Relaxed structures: In0.375Al0.625As0.375P0.625/AlAs0.5P0.5 on In0.375Al0.625As0.375P0.625(110)

Each layer is strained to the substrate's lattice, and an alloy is one quasirandom cell.

Bulk In0.375Al0.625As0.375P0.625, strained in its (110) plane (10 Al, 6 As, 6 In and 10 P atoms), relaxed in r2SCAN+rVV10:
32
Lattice="8.0568 0 0 0 11.394 0 0 0 8.0374" pbc="T T T"
P 2.001 4.124 0.991
P 6.059 4.3 0.987
In 3.99 5.728 0.958
In 0.042 5.771 1.002
P 2.109 9.835 0.992
As 5.953 9.882 0.993
In 0.073 11.345 0.962
Al 3.954 11.29 1.002
As 3.909 1.286 3.017
In 6.004 2.824 3.009
Al 2.045 2.877 3.044
P 0.023 7.325 3.013
Al 1.996 8.625 3.038
As 0.108 1.4 3.128
As 4.002 7.213 3.119
Al 6.062 8.588 3.088
P 2.115 4.228 5.039
As 5.951 4.414 5.041
In 0.089 5.792 5.025
P 2.002 9.947 5.036
P 6.057 9.992 5.039
Al 3.999 11.27 5.027
Al 3.942 5.753 5.073
Al 0.035 11.319 5.071
P 0.117 1.396 6.917
P 3.997 7.22 6.925
As 3.915 1.289 7.03
Al 2.001 2.83 7
In 6.058 2.774 7.033
P 0.021 7.327 7.033
Al 6.015 8.545 6.959
Al 2.037 8.583 7.006

Bulk AlAs0.5P0.5, strained in its (110) plane (16 Al, 8 As and 8 P atoms), relaxed in r2SCAN+rVV10:
32
Lattice="8.0568 0 0 0 11.394 0 0 0 7.7663" pbc="T T T"
As 2.029 4.311 0.986
As 6.028 4.31 0.985
Al 8.055 5.732 1.02
Al 4.031 5.777 0.973
As 2.028 9.961 0.984
P 6.027 9.957 0.986
Al 8.005 11.332 0.973
Al 4.078 11.377 1.018
P 4.044 1.411 2.928
As 8.043 1.416 2.927
Al 2.065 2.789 2.915
P 4.042 7.158 2.927
P 8.042 7.158 2.928
Al 6.039 8.532 2.916
Al 5.994 2.835 2.959
Al 2.016 8.489 2.958
As 2.028 4.311 4.839
P 6.027 4.31 4.838
Al 8.007 5.687 4.807
P 2.029 9.957 4.838
P 6.028 9.959 4.84
Al 4.031 11.333 4.808
Al 4.076 5.732 4.851
Al 8.055 11.288 4.85
Al 6.04 2.881 6.747
Al 2.064 8.532 6.748
As 4.043 1.414 6.782
As 8.041 1.414 6.78
Al 2.015 2.835 6.794
P 4.044 7.158 6.78
As 8.043 7.16 6.782
Al 5.994 8.576 6.793

A superlattice of the two layers (52 Al, 28 As, 12 In and 36 P atoms), relaxed in r2SCAN:
128
Lattice="8.0568 0 0 0 11.394 0 0 0 31.6073" pbc="T T T"
P 6.045 4.215 0.885
In 0.021 5.711 1.023
In 4.011 5.711 0.972
P 2.117 9.845 0.99
As 5.941 9.867 1.04
In 0.051 11.331 1.014
Al 3.971 11.316 1.004
P 2.017 4.124 1.1
In 6 2.788 2.964
P 0.02 7.301 3.013
Al 2.001 8.609 3.034
As 3.905 1.254 3.053
Al 2.053 2.851 3.115
As 4.006 7.19 3.139
Al 6.06 8.565 3.122
As 0.111 1.38 3.18
As 5.953 4.382 5.008
In 0.088 5.772 5.038
P 2.116 4.211 5.089
Al 3.948 5.729 5.097
P 2.001 9.91 5.051
P 6.06 9.962 5.075
Al 4 11.233 5.054
Al 0.037 11.29 5.111
As 3.917 1.259 7.05
P 0.118 1.364 6.958
Al 2.002 2.799 7.031
In 6.059 2.751 7.02
P 4.003 7.188 6.957
Al 2.038 8.548 7.022
Al 6.018 8.515 6.991
P 0.02 7.293 7.06
P 2.001 4.098 9.047
P 6.058 4.262 9.029
In 3.993 5.699 9.037
P 2.111 9.802 9.045
In 0.072 11.313 9.043
In 0.038 5.74 9.073
As 5.953 9.848 9.065
Al 3.956 11.258 9.059
As 3.906 1.249 11.074
Al 2.046 2.849 11.086
In 6.003 2.789 11.06
P 0.023 7.293 11.091
Al 1.997 8.591 11.091
As 0.111 1.369 11.212
As 4.002 7.178 11.212
Al 6.062 8.553 11.159
P 2.108 4.21 13.059
As 5.954 4.385 13.093
In 0.081 5.775 13.12
P 2 9.899 13.089
P 6.059 9.952 13.108
Al 4.001 11.23 13.083
Al 3.949 5.731 13.187
Al 0.034 11.284 13.157
Al 1.99 2.8 14.99
P 0.108 1.316 15.052
As 3.931 1.292 15.051
In 6.077 2.771 15.102
P 4.017 7.18 15.087
Al 2.024 8.535 15.056
Al 6.025 8.562 15.069
P 0 7.258 15.187
As 2.011 4.315 16.956
Al 4.009 5.798 17.033
P 6.04 9.976 17.015
Al 8.032 11.349 16.992
As 6.04 4.406 17.144
Al 0.015 5.802 17.066
As 2.024 9.957 17.061
Al 4.063 11.353 17.088
As 8.038 1.442 18.946
Al 2.058 2.818 18.925
P 4.046 1.442 18.964
Al 5.997 2.87 19.047
P 4.036 7.183 18.983
P 8.048 7.184 19
Al 2.013 8.507 19.036
Al 6.043 8.558 18.957
As 2.028 4.33 20.869
P 6.025 4.334 20.925
Al 8.007 5.707 20.866
Al 4.075 5.756 20.902
P 2.03 9.994 20.897
P 6.026 9.989 20.879
Al 8.054 11.319 20.881
Al 4.03 11.369 20.855
As 4.042 1.441 22.836
As 8.041 1.441 22.816
Al 2.015 2.862 22.84
Al 6.039 2.905 22.821
P 4.041 7.189 22.822
As 8.045 7.19 22.828
Al 2.063 8.566 22.805
Al 5.994 8.605 22.834
Al 4.075 0.011 24.84
As 2.029 4.336 24.812
As 6.027 4.344 24.812
Al -0.001 5.763 24.828
Al 4.028 5.807 24.776
As 2.026 9.99 24.811
P 6.027 9.987 24.795
Al 8.006 11.362 24.777
As 8.041 1.446 26.727
P 4.04 7.193 26.718
P 8.042 7.185 26.733
Al 6.04 8.565 26.728
P 4.045 1.443 26.751
Al 2.063 2.817 26.757
Al 5.993 2.865 26.779
Al 2.014 8.52 26.788
Al 8.013 5.702 28.6
Al 4.068 5.752 28.62
Al 4.028 11.371 28.635
As 2.034 4.329 28.705
P 6.019 4.335 28.657
P 2.03 10.002 28.67
P 6.027 9.999 28.652
Al 0 11.322 28.65
As 8.052 1.493 30.529
As 0.008 7.232 30.506
P 4.025 7.201 30.497
As 4.029 1.413 30.64
Al 6.026 2.89 30.563
Al 2.077 8.58 30.581
Al 5.985 8.562 30.565
Al 2.026 2.861 30.69
